Relaxed structures: amorphous SiO2/HfO2 with an oxide layer of 75% Ti and 25% Cs

Each slab has the added oxide between SiO2 below and HfO2 above. Learned potentials melted, quenched and relaxed it. DFT then relaxed only its middle, for up to 12 steps.

A slab (Cs2Hf24O109Si24Ti6), relaxed in r2SCAN:
165
Lattice="10.5 0 0 0 10.5 0 0 0 29" pbc="T T F"
O 3.78 10.468 5.09
O 1.109 0.936 5.169
O 6.567 9.819 5.349
O 9.047 0.356 5.38
O 8.426 7.992 5.508
Si 2.573 0.771 5.85
Si 8.095 9.594 5.881
Si 10.237 1.318 6.004
O 10.096 2.97 6.014
O 6.473 6.124 6.006
Si 5.128 10.182 6.014
O 3.135 2.263 6.189
O 8.878 5.301 6.253
Si 7.968 6.648 6.363
O 5.051 3.951 6.534
O 5.435 1.147 6.696
O 4.681 8.892 6.9
Si 4.541 2.48 6.985
Si 9.962 4.317 6.977
Si 5.628 5.337 7.157
O 0.673 5.413 7.256
O 2.347 10.496 7.286
O 8.275 9.634 7.494
O 10.433 0.871 7.559
O 2.32 7.533 7.675
O 4.578 6.407 7.764
O 7.896 7.128 7.932
Si 3.906 7.888 7.913
Si 0.96 6.769 8.15
O 10.276 7.886 8.138
Si 1.273 0.52 8.39
O 9.624 3.639 8.423
O 6.603 4.826 8.355
Si 8.754 8.41 8.446
O 4.354 2.448 8.591
O 1.717 2.039 8.69
O 4.161 8.418 9.441
Si 3.018 2.512 9.48
O 2.699 4.069 9.639
O 1.274 6.27 9.68
O 1.21 10.299 9.833
Si 6.719 5.315 9.918
O 8.458 8.866 9.93
Si 9.341 3.688 10.024
O 8.151 4.723 10.366
O 6.917 6.852 10.437
Si 1.642 4.929 10.503
O 8.71 2.3 10.597
O 5.277 4.917 10.608
O 3.071 1.494 10.772
O 0.253 4.104 10.788
Si 8.152 7.72 11.042
Si 4.206 8.54 11.059
Si 2.091 0.229 11.172
O 9.566 7.069 11.43
O 2.888 9.371 11.547
O 5.399 9.413 11.681
O 2.661 5.139 11.792
Si 4.285 5.479 11.789
O 4.271 7.099 11.796
O 7.169 0.627 12.124
Si 8.072 1.956 12.07
O 7.69 8.481 12.382
O 1.264 0.656 12.491
O 7.184 3.24 12.596
Si 6.651 9.697 12.673
O 9.402 1.637 12.908
O 4.952 4.824 13.13
Ti 9.939 7.567 13.205
Si 10.432 0.525 13.466
O 10.033 9.471 13.492
O 0.95 6.989 13.601
Si 6.05 3.699 13.675
O 8.7 6.239 13.858
O 5.254 2.449 14.284
O 6.421 9.566 14.262
Cs 2.711 9.047 14.681
Cs 1.578 4.395 14.835
O 0.144 1.08 14.99
O 6.675 4.527 14.996
O 7.713 1.918 15.108
Ti 8.158 5.943 15.463
O 6.641 7.053 15.816
Ti 9.194 1.682 16.045
Hf 5.983 2.093 16.148
Ti 5.295 5.567 16.148
O 3.902 6.617 16.122
Hf 6.682 9.186 16.223
O 9.369 6.9 16.306
O 5.291 0.185 16.391
O 9.561 3.477 16.472
O 4.676 3.746 16.541
O 8.348 10.428 16.57
O 7.55 2.378 17.68
O 10.106 1.311 17.92
O 2.618 1.706 17.904
O 7.945 5.249 17.911
O 5.287 8.694 17.895
O 2.732 8.819 17.937
O 5.439 5.726 17.963
O 7.834 8.566 17.981
O 2.812 5.194 18.137
O 10.359 8.77 18.109
O 5.13 1.79 18.226
Ti 9.075 3.756 18.249
O 10.418 5.256 18.177
Hf 3.914 0.006 18.318
Hf 9.191 6.967 18.344
Hf 3.801 7.06 18.273
Ti 9.149 10.204 18.327
Hf 3.74 3.378 18.4
Hf 1.097 1.666 19.434
O 7.656 0.089 19.48
Hf 6.66 1.907 19.531
Hf 1.312 5.222 19.575
Hf 6.591 5.303 19.589
Hf 6.494 8.698 19.569
Hf 1.294 8.782 19.557
O 2.376 7.036 19.744
O 2.385 0.034 19.758
O 2.277 3.375 19.826
O 10.28 3.36 19.814
O 7.722 3.604 19.844
O 5.119 3.646 19.931
O 7.685 6.976 19.86
O 10.404 7.029 20.022
O 5.079 7.083 19.995
O 5.099 10.367 19.965
O 10.333 10.455 20.007
O 0.987 1.752 21.649
O 0.991 5.248 21.647
O 0.989 8.749 21.649
O 6.24 1.752 21.655
O 6.24 5.254 21.655
O 6.243 8.749 21.653
O 8.961 1.753 21.843
O 3.713 5.256 21.849
O 8.963 5.256 21.842
O 8.964 8.753 21.843
O 3.715 1.755 21.851
O 3.712 8.757 21.851
Hf 4.829 0.005 22.142
Hf 10.078 0.005 22.131
Hf 4.829 3.506 22.14
Hf 10.077 3.504 22.129
Hf 4.827 7.007 22.141
Hf 10.079 7.004 22.13
Hf 2.241 1.754 23.235
Hf 7.494 1.752 23.237
Hf 2.241 5.252 23.235
Hf 7.496 5.254 23.236
Hf 2.24 8.753 23.237
Hf 7.497 8.751 23.237
O 0.949 0.003 23.604
O 6.202 0.003 23.612
O 0.948 3.504 23.603
O 6.201 3.506 23.612
O 0.947 7.004 23.604
O 6.201 7.008 23.611
O 3.388 0.005 23.666
O 8.644 0.003 23.658
O 3.389 3.504 23.663
O 8.642 3.504 23.655
O 3.387 7.004 23.664
O 8.644 7.002 23.66

A slab (Cs2Hf24O109Si24Ti6), relaxed in r2SCAN:
165
Lattice="10.5 0 0 0 10.5 0 0 0 29" pbc="T T F"
O 0.8 4.905 5.13
O 2.121 7.28 5.114
O 3.674 9.359 5.419
O 4.831 1.484 5.523
O 0.813 2.128 5.475
O 10.127 7.461 5.485
O 3.021 3.514 5.591
Si 0.868 6.426 5.697
O 6.137 9.443 5.754
Si 1.425 3.586 5.878
O 0.05 10.174 5.888
Si 4.831 10.38 5.997
Si 3.241 7.932 6.085
Si 4.372 2.923 6.279
O 5.405 4.219 6.264
O 4.287 6.705 6.27
Si 9.913 8.779 6.438
O 6.742 6.724 6.506
Si 0.687 0.964 6.625
O 8.355 8.876 6.668
Si 6.857 8.357 6.75
Si 5.452 5.758 6.877
O 1.055 6.288 7.316
O 2.126 0.716 7.368
O 1.073 3.748 7.454
O 2.691 8.242 7.603
O 4.603 10.493 7.59
O 10.264 1.556 7.849
O 4.023 2.496 7.822
O 0.096 8.623 7.901
Si 3.498 0.993 8.22
Si 1.317 7.613 8.206
O 6.269 8.581 8.236
O 5.309 5.519 8.483
Si 0.381 2.865 8.608
O 7.723 5.26 9.227
O 6.312 0.536 9.376
O 9.821 3.803 9.379
Si 6.219 4.789 9.621
Si 6.22 9.425 9.643
O 1.629 7.133 9.692
O 3.447 0.963 9.808
O 1.33 2.365 9.765
O 6.264 3.141 9.825
Si 8.989 4.919 10.174
Si 6.404 1.676 10.536
O 9.777 6.316 10.47
O 4.914 9.014 10.518
Si 2.361 1.69 10.768
O 7.411 9.226 10.818
Si 0.762 6.711 10.981
O 5.857 5.393 11.086
O 9.899 10.085 11.106
O 7.827 1.299 11.311
O 1.726 0.428 11.53
O 2.856 3.01 11.623
O 8.41 4.362 11.601
Si 8.381 10.283 11.628
O 5.258 1.398 11.665
O 1.258 5.31 11.668
O 0.876 8.078 11.864
Si 0.727 9.725 11.969
Ti 4.879 9.1 12.358
Si 2.174 4.24 12.487
Ti 6.877 4.829 12.489
O 5.115 7.436 13.017
O 3.266 9.396 12.967
O 6.12 3.352 13.116
O 3.258 5.206 13.192
O 8.514 9.998 13.243
Ti 5.107 1.726 13.515
O 1.301 3.349 13.595
O 0.652 9.925 13.586
O 5.726 10.371 13.66
O 7.564 5.946 13.798
O 3.241 1.425 13.997
Ti 4.11 6.473 14.222
Si 2.181 2.478 14.721
Ti 9.583 9.544 14.752
O 9.167 7.804 14.863
Hf 2.584 9.677 14.864
Cs 8.777 3.017 14.996
Si 7.763 6.921 15.065
O 3.025 7.733 15.055
O 6.578 8.024 15.209
O 5.625 2.117 15.264
O 5.041 5.428 15.338
O 2.993 3.65 15.42
Hf 6.262 9.884 15.595
O 1.3 1.556 15.72
O 0.755 9.537 15.9
O 8.237 10.437 15.898
O 4.285 10.168 16.06
Hf 4.765 3.654 16.327
Cs 0.921 5.936 16.273
O 7.985 6.042 16.394
Hf 0.781 0.49 17.452
O 3.648 2.254 17.519
O 9.611 1.665 17.652
O 6.402 3.962 17.714
O 6.369 9.342 17.699
O 3.585 4.861 17.79
O 6.313 1.322 17.891
O 9.426 4.417 17.891
O 9.771 9.613 17.982
O 2.576 10.024 18.003
Hf 4.459 0.476 18.141
Ti 7.84 5.359 18.137
Hf 8.105 0.346 18.184
O 5.999 6.344 18.437
Si 4.536 5.711 18.791
O 1.265 1.934 18.902
O 1.033 7.353 18.879
O 8.243 7.067 19.05
Hf 9.917 3.076 19.268
Hf 2.847 3.157 19.27
Hf 6.32 8.205 19.339
Hf 6.377 2.822 19.434
O 3.93 7.077 19.36
Hf 9.871 8.258 19.429
Hf 2.536 8.553 19.416
O 8.137 1.809 19.637
O 4.599 9.571 19.746
O 4.494 1.861 19.754
O 1.091 4.243 19.843
O 7.918 9.538 19.835
O 7.87 4.373 19.862
O 4.658 4.496 19.9
O 0.917 9.662 19.985
O 2.765 3.193 21.501
O 6.262 3.195 21.503
O 9.764 3.19 21.505
O 2.764 8.442 21.517
O 6.263 8.443 21.517
O 9.764 8.439 21.515
O 2.765 0.468 21.704
O 6.267 0.468 21.706
O 9.765 0.462 21.709
O 2.764 5.72 21.701
O 6.27 5.72 21.706
O 9.767 5.718 21.702
Hf 1.015 4.605 21.987
Hf 4.516 4.608 21.987
Hf 8.017 4.606 21.99
Hf 1.016 9.853 22
Hf 4.515 9.855 22
Hf 8.014 9.853 22.002
Hf 2.766 1.944 23.086
Hf 6.266 1.943 23.087
Hf 9.766 1.939 23.088
Hf 2.766 7.186 23.096
Hf 6.267 7.189 23.098
Hf 9.767 7.186 23.096
O 1.016 0.795 23.518
O 4.516 0.797 23.517
O 8.016 0.794 23.522
O 1.018 3.234 23.457
O 4.512 3.236 23.457
O 8.011 3.232 23.459
O 1.015 6.04 23.517
O 4.515 6.041 23.516
O 8.021 6.039 23.52
O 1.016 8.481 23.472
O 4.514 8.481 23.472
O 8.011 8.48 23.473

A slab (Cs2Hf24O109Si24Ti6), relaxed in r2SCAN:
165
Lattice="10.5 0 0 0 10.5 0 0 0 29" pbc="T T F"
O 8.537 1.519 5.126
O 7.318 6.586 5.228
O 7.627 9.33 5.162
O 8.149 4.062 5.401
O 9.685 7.836 5.358
O 0.241 3.421 5.469
O 1.026 5.926 5.632
Si 9.214 2.897 5.785
O 5.529 4.662 5.773
Si 8.112 7.9 5.792
Si 7.677 0.293 5.857
O 2.837 4.144 6.02
Si 7.079 5.138 5.963
Si 0.442 7.311 6.211
O 6.146 0.677 6.29
Si 1.261 4.443 6.27
O 1.574 8.473 6.477
Si 4.309 4.074 6.699
O 4.557 2.524 7.011
O 8.451 0.153 7.275
O 9.367 2.627 7.383
O 7.882 7.853 7.413
Si 5.653 1.527 7.609
O 7.405 5.312 7.554
O 10.353 6.924 7.662
O 3.285 7.091 7.774
O 0.984 4.418 7.89
Si 2.449 8.462 7.86
Si 8.473 1.536 8.143
O 4.376 4.827 8.133
O 7.002 2.208 8.213
O 3.362 9.729 8.208
O 2.285 1.87 8.444
Si 7.291 6.694 8.402
O 5.745 7.101 8.551
Si 4.351 6.326 8.709
O 4.888 0.969 8.902
Si 1.687 3.319 8.949
Si 3.281 0.625 9.074
Si 10.476 7.71 9.135
O 1.439 8.352 9.1
O 9.133 1.121 9.541
O 9.482 8.95 9.563
O 7.914 6.325 9.794
O 3.964 6.392 10.291
O 10.396 6.579 10.278
O 1.948 3.747 10.382
Si 9.716 10.351 10.421
O 3.126 0.407 10.617
O 0.767 0.086 10.693
Si 9.04 5.975 10.906
O 9.257 4.408 11.257
O 2.94 8.598 11.338
Cs 5.954 9.465 11.436
Cs 4.691 2.922 11.55
Si 3.357 7.09 11.684
Si 2.007 9.984 11.694
O 8.795 10.377 11.757
O 8.406 6.787 12.148
O 2.216 6.089 12.243
O 0.888 9.035 12.603
O 9.45 2.193 12.822
Si 9.57 3.793 12.766
O 4.516 7.2 12.838
O 2.495 0.44 12.954
Si 8.675 0.783 13.141
O 0.549 4.276 13.219
O 7.125 1.024 13.448
Si 1.907 5.104 13.488
O 8.429 4.521 13.68
O 3.16 4.115 13.776
Ti 8.352 6.334 13.891
O 4.825 10.268 14.124
O 9.99 7.01 14.22
O 9.377 10.395 14.321
Hf 0.258 8.988 14.395
O 6.982 7.394 14.504
O 5.155 2.705 14.584
Ti 5.202 7.095 14.566
Ti 3.045 0.372 14.701
O 5.277 5.321 14.712
Si 4.307 4.02 14.949
O 1.823 5.992 14.86
Ti 5.868 1.015 14.952
O 1.951 9.567 15.241
O 2.086 1.932 15.316
Ti 0.369 6.282 15.916
O 9.684 4.961 16.082
O 4.425 7.732 16.116
O 7.169 0.851 16.232
O 4.32 0.795 16.269
O 10.338 7.998 16.368
O 10.223 1.451 16.48
O 3.809 4.189 16.474
Si 1.244 1.904 16.663
Hf 8.77 0.343 17.233
O 1.052 3.256 17.632
O 8.111 8.98 17.672
O 2.075 1.071 17.836
O 0.678 6.126 17.864
O 5.813 6.221 17.926
Ti 4.548 7.909 17.91
Hf 9.77 4.347 17.998
O 5.588 9.506 17.991
Hf 4.266 0.59 18.225
O 5.163 2.597 18.296
Hf 4.517 4.624 18.253
O 10.469 9.769 18.287
O 8.222 3.261 18.373
Hf 9.72 7.891 18.373
O 8.699 5.98 18.532
O 3.174 9.171 18.46
O 3.416 6.481 18.6
O 8.027 0.785 19.041
Hf 1.791 2.489 19.537
Hf 6.784 2.465 19.466
O 2.993 4.199 19.538
Hf 1.771 5.952 19.55
Hf 7.018 6.322 19.546
Hf 7.006 9.528 19.466
Hf 1.567 9.922 19.46
O 3.065 0.969 19.939
O 0.381 4.364 19.918
O 5.982 4.464 19.917
O 0.755 7.848 19.909
O 5.665 7.87 19.944
O 8.289 7.987 19.948
O 5.707 0.727 19.973
O 0.427 1.073 20.063
O 1.631 2.639 21.643
O 6.879 2.643 21.623
O 1.63 6.143 21.646
O 6.877 6.148 21.625
O 1.631 9.646 21.645
O 6.876 9.654 21.621
O 4.349 2.646 21.827
O 9.604 2.64 21.831
O 4.347 6.147 21.823
O 9.604 6.144 21.833
O 4.347 9.647 21.825
O 9.603 9.643 21.829
Hf 0.221 0.892 22.125
Hf 5.466 0.897 22.105
Hf 0.219 4.392 22.128
Hf 5.465 4.397 22.106
Hf 0.22 7.895 22.128
Hf 5.464 7.898 22.104
Hf 2.886 2.643 23.225
Hf 8.127 2.642 23.212
Hf 2.886 6.144 23.226
Hf 8.127 6.145 23.212
Hf 2.886 9.645 23.226
Hf 8.127 9.646 23.21
O 1.59 0.896 23.602
O 4.035 0.893 23.643
O 6.834 0.901 23.582
O 9.276 0.891 23.644
O 1.589 4.394 23.602
O 4.033 4.396 23.64
O 6.833 4.399 23.579
O 9.273 4.392 23.643
O 1.59 7.896 23.603
O 4.034 7.894 23.642
O 6.834 7.904 23.575
O 9.274 7.895 23.645

A slab (Cs2Hf24O109Si24Ti6), relaxed in r2SCAN:
165
Lattice="10.5 0 0 0 10.5 0 0 0 29" pbc="T T F"
O 0.289 7.352 5.141
O 8.168 8.371 5.14
O 7.539 0.433 5.3
O 8.546 5.795 5.349
O 2.95 8.216 5.346
O 5.524 9.154 5.271
O 7.878 3.098 5.675
Si 9.219 7.242 5.674
Si 7.068 9.426 5.741
O 3.415 0.221 6.002
O 10.325 4.081 6.046
Si 4.06 9.236 6.001
O 9.895 1.526 6.068
Si 1.636 7.568 6.068
Si 8.265 1.59 6.177
O 1.94 2.366 6.195
Si 8.732 4.411 6.168
Si 0.412 2.685 6.611
O 2.099 6.208 6.84
Si 2.875 1.327 7.046
O 9.375 7.399 7.292
O 1.203 8.597 7.257
O 7.112 9.356 7.373
O 4.313 8.902 7.552
O 4.19 2.051 7.691
O 8.316 4.594 7.712
O 7.849 1.303 7.755
O 9.588 9.929 8.005
Si 10.303 8.498 8.055
O 1.874 0.763 8.236
O 0.317 2.795 8.24
O 5.764 4.244 8.241
O 3.12 4.274 8.266
Si 2.657 5.803 8.315
Si 8.041 10.284 8.341
Si 4.426 3.384 8.594
O 3.954 6.67 8.771
Si 7.272 4.403 8.91
Si 4.027 8.263 9.005
Si 1.009 1.729 9.235
O 1.6 6.087 9.524
O 10.486 8.119 9.604
O 7.742 3.153 9.832
O 2.596 8.554 9.784
O 7.337 5.703 9.903
O 7.609 10.185 9.864
O 5.243 8.589 9.993
O 10.41 0.914 10.067
O 4.474 2.971 10.18
Si 1.36 7.556 10.215
O 1.971 2.486 10.31
Si 3.377 2.114 11.049
O 3.599 0.524 11.088
Si 7.861 2.865 11.432
Si 7.223 5.813 11.52
Si 7.524 10.486 11.452
Si 5.437 8.329 11.589
Si 10.181 0.981 11.686
O 6.985 1.509 11.726
O 5.885 6.747 11.796
O 1.235 7.462 11.807
O 9.399 2.454 11.887
O 7.226 4.249 12.084
O 6.574 9.363 12.111
O 9.025 10.388 12.07
O 1.103 0.532 12.317
Cs 3.394 5.41 12.324
O 8.378 6.607 12.309
O 4.025 8.585 12.325
Ti 2.785 10.041 12.459
O 3.398 2.631 12.595
Ti 0.901 7.698 13.633
O 3.686 0.392 13.864
Si 8.494 6.838 13.949
O 1.959 9.099 13.942
Si 3.446 2.02 14.138
O 9.666 7.961 14.135
O 1.761 6.455 14.524
O 8.974 5.457 14.591
O 7.093 7.387 14.578
O 2.06 2.132 14.9
O 4.593 2.688 14.988
O 10.06 3.032 15.214
O 7.251 2.875 15.297
Ti 3.394 9.457 15.443
O 4.012 7.693 15.562
Ti 8.59 3.98 15.689
O 4.464 5.245 15.993
Hf 5.819 6.821 15.997
Ti 2.733 6.035 16.117
Cs 7.968 10.45 16.088
Ti 0.888 2.556 16.271
O 7.023 5.196 16.322
O 4.776 10.208 16.322
Hf 5.709 3.508 16.424
O 1.675 4.653 16.436
O 2.128 9.679 16.577
O 0.11 1.003 16.905
O 8.685 3.719 17.58
O 5.886 1.919 17.7
O 2.308 6.874 17.711
O 6.413 7.215 17.81
O 2.705 1.645 17.909
Hf 4.459 0.5 18.149
O 0.634 3.211 18.072
Hf 1.264 0.117 18.247
O 9.639 6.233 18.216
O 5.906 4.31 18.447
Hf 7.681 5.37 18.419
Hf 1.073 5.222 18.49
O 2.919 4.55 18.959
O 0.615 8.943 19.03
O 8.191 8.998 19.107
O 3.047 9.754 19.058
O 5.695 9.973 19.205
Hf 2.651 7.878 19.535
Hf 6.358 2.709 19.608
Hf 2.422 2.834 19.608
Hf 9.622 2.86 19.562
Hf 9.602 7.783 19.567
Hf 6.356 8.226 19.596
O 0.801 1.35 19.948
O 7.99 4.07 19.948
O 7.984 1.545 19.976
O 4.398 1.866 19.971
O 4.451 7.183 19.97
O 1.025 6.677 20.074
O 7.793 6.665 20.087
O 0.65 4.079 20.193
O 2.647 2.682 21.707
O 6.143 2.679 21.706
O 9.646 2.676 21.706
O 2.639 7.93 21.701
O 6.146 7.927 21.703
O 9.648 7.927 21.703
O 2.646 0.155 21.898
O 6.145 0.152 21.895
O 9.646 0.151 21.894
O 2.644 5.403 21.897
O 6.146 5.402 21.897
O 9.646 5.399 21.893
Hf 0.896 1.271 22.189
Hf 4.396 1.272 22.189
Hf 7.896 1.269 22.188
Hf 0.894 6.521 22.185
Hf 4.395 6.519 22.185
Hf 7.897 6.518 22.186
Hf 2.645 3.936 23.29
Hf 6.145 3.934 23.288
Hf 9.646 3.935 23.288
Hf 2.644 9.184 23.286
Hf 6.145 9.184 23.285
Hf 9.646 9.183 23.286
O 0.896 2.644 23.661
O 4.396 2.644 23.662
O 7.895 2.643 23.657
O 0.893 5.085 23.715
O 4.395 5.086 23.715
O 7.897 5.085 23.716
O 0.895 7.893 23.659
O 4.391 7.894 23.653
O 7.897 7.893 23.655
O 0.894 10.335 23.715
O 4.396 10.334 23.715
O 7.895 10.334 23.714

A slab (Cs2Hf24O109Si24Ti6), relaxed in r2SCAN:
165
Lattice="10.5 0 0 0 10.5 0 0 0 29" pbc="T T F"
O 8.62 4.161 5.053
O 5.714 4.137 5.245
O 0.747 5.16 5.21
O 2.702 7.331 5.338
O 5.277 7.773 5.524
O 3.892 2.138 5.672
Si 7.195 4.681 5.723
O 7.341 6.293 5.662
O 3.81 9.864 5.85
Si 10.064 4.243 5.872
Si 2.022 5.938 5.927
O 3.202 4.806 5.961
Si 4.367 3.67 6.095
Si 3.845 8.242 6.092
O 0.061 2.708 6.221
O 7.486 8.92 6.31
Si 6.628 7.547 6.378
O 9.301 0.423 6.491
Si 3.911 0.792 6.63
Si 8.727 9.537 7.142
O 9.757 8.275 7.224
Si 9.943 1.676 7.345
O 7.202 4.192 7.261
O 9.688 4.899 7.323
O 1.394 6.51 7.31
O 2.667 0.768 7.641
O 5.21 1.019 7.626
O 4.679 3.568 7.684
O 3.847 7.892 7.696
O 6.277 7.185 7.945
Si 0.535 7.675 8.03
Si 8.517 4.153 8.18
O 8.979 2.593 8.297
O 1.433 8.998 8.274
O 0.371 0.977 8.477
Si 5.148 2.332 8.613
O 8.257 10.079 8.592
Si 1.675 0.043 8.678
Si 4.896 7.31 8.803
O 6.526 2.556 9.409
O 4.361 5.918 9.448
O 8.064 4.962 9.457
O 0.058 7.104 9.493
O 4.017 2.29 9.773
O 4.941 8.431 9.965
O 2.306 0.111 10.138
Si 8.343 9.908 10.268
O 1.854 5.516 10.46
O 7.639 8.482 10.6
Si 3.414 5.665 10.742
Si 0.429 6.229 10.823
O 7.516 0.672 10.894
Si 6.99 2.185 10.927
Si 8.344 4.84 11.031
O 9.938 4.98 11.124
O 9.736 9.886 11.162
Si 4.171 2.716 11.315
O 7.974 3.33 11.494
O 3.912 4.316 11.532
Si 4.526 8.324 11.521
Si 2.664 0.265 11.69
O 7.443 6.022 11.676
O 3.552 7.014 11.655
O 5.651 2.324 11.861
Si 7.351 7.634 11.967
O 3.835 9.681 12.036
O 3.155 1.767 12.126
O 0.364 7.039 12.209
O 5.813 7.977 12.423
O 1.378 0.034 12.545
Si 10.315 10.186 12.706
O 8.322 8.086 13.122
O 9.579 1.012 13.265
Ti 9.847 7.189 13.809
O 10.47 9.111 13.943
O 8.837 5.711 14.23
Cs 3.754 5.981 14.312
O 7.656 10.344 14.907
Ti 8.874 1.129 14.951
Cs 4.962 2.213 15.076
O 0.733 6.879 15.085
O 8.015 2.765 15.159
O 2.711 9.047 15.57
Hf 8.163 4.64 15.738
O 6.085 4.999 15.935
O 9.188 8.139 16.024
Hf 0.719 8.828 16.059
O 10.003 0.404 16.215
O 6.303 7.73 16.26
Ti 7.654 9.064 16.273
O 9.963 4.409 16.431
Hf 4.472 8.771 16.436
O 2.406 5.074 16.474
Ti 0.746 5.659 16.62
O 5.726 10.316 16.567
Ti 5.866 5.887 17.472
O 4.226 6.996 17.485
O 1.115 7.318 17.577
O 7.723 5.478 17.829
O 1.004 9.77 17.941
O 7.957 9.84 17.926
O 7.854 1.84 18.11
O 4.34 1.678 18.152
O 1.014 1.818 18.17
O 3.962 9.513 18.168
O 4.647 4.555 18.328
Hf 6.22 0.598 18.432
Hf 9.707 0.632 18.398
O 0.982 4.899 18.505
Hf 2.859 5.691 18.465
Hf 2.617 0.616 18.641
O 6.169 7.209 19.243
Ti 4.361 3.066 19.644
Hf 0.918 3.263 19.626
O 9.689 7.34 19.616
Hf 0.852 8.383 19.556
Hf 7.89 3.205 19.695
Hf 8.021 6.372 19.738
O 2.741 7.27 19.746
Hf 4.538 8.322 19.712
O 9.676 2.169 19.812
O 6.037 2.216 19.864
O 2.733 2.097 20
O 5.89 9.909 20.006
O 10.023 9.982 20.002
O 2.85 4.473 20.112
O 9.343 4.688 20.094
O 6.602 4.757 20.161
O 2.586 9.833 20.16
O 0.951 3.346 21.742
O 7.958 3.346 21.741
O 4.449 3.351 21.739
O 0.954 8.595 21.749
O 4.453 8.599 21.747
O 7.962 8.594 21.75
O 0.95 0.623 21.945
O 4.451 0.625 21.939
O 7.954 0.621 21.943
O 0.952 5.873 21.942
O 4.454 5.877 21.934
O 7.954 5.874 21.939
Hf 2.703 4.763 22.223
Hf 6.203 4.764 22.222
Hf 9.703 4.761 22.227
Hf 2.7 10.011 22.232
Hf 6.201 10.012 22.231
Hf 9.703 10.009 22.235
Hf 0.951 2.1 23.329
Hf 4.45 2.101 23.323
Hf 7.952 2.098 23.328
Hf 0.954 7.346 23.334
Hf 4.455 7.347 23.329
Hf 7.956 7.345 23.333
O 2.7 3.396 23.698
O 6.199 3.394 23.693
O 9.701 3.394 23.703
O 2.702 8.643 23.706
O 6.205 8.643 23.703
O 9.706 8.641 23.712
O 2.701 0.955 23.754
O 6.199 0.954 23.752
O 9.7 0.952 23.758
O 2.707 6.2 23.751
O 6.204 6.201 23.75
O 9.702 6.199 23.755
